Relaxed point defects in NTi2 (I41/amd)

Each is one defect in a periodic cell, named by the atoms that it adds and removes. Nearby atoms may have rearranged, and its site needn't be the most stable one. Unless it was free, the lattice is the bulk crystal's, which may come from another functional.

One interstitial He atom (HeN8Ti16), relaxed in r2SCAN with the lattice free:
25
Lattice="-4.1481 4.1281 -0.0157 8.3045 0.0084 0.028 20.7311 0.0245 -8.8325" pbc="T T T"
Ti 20.651 2.038 -8.697
Ti 24.981 2.064 -8.671
He 13.967 3.877 -7.193
Ti 12.193 4.107 -6.846
Ti 16.784 4.125 -6.805
N 16.689 2.033 -6.641
N 20.807 2.074 -6.641
Ti 14.602 2.139 -6.464
Ti 18.743 1.962 -6.431
Ti 16.663 1.925 -4.59
Ti 12.509 2.157 -4.607
N 10.43 2.026 -4.435
N 14.586 2.056 -4.421
Ti 6.422 4.096 -4.261
Ti 10.33 4.109 -4.291
Ti 6.291 2.031 -2.397
Ti 10.439 2.043 -2.403
N 2.121 4.09 -2.265
N 6.291 4.108 -2.232
Ti 4.212 4.098 -2.082
Ti 8.356 4.108 -2.05
Ti 2.12 0.057 -0.217
Ti 2.145 4.037 -0.241
N 0.032 4.087 -0.032
N 4.242 4.098 -0.012
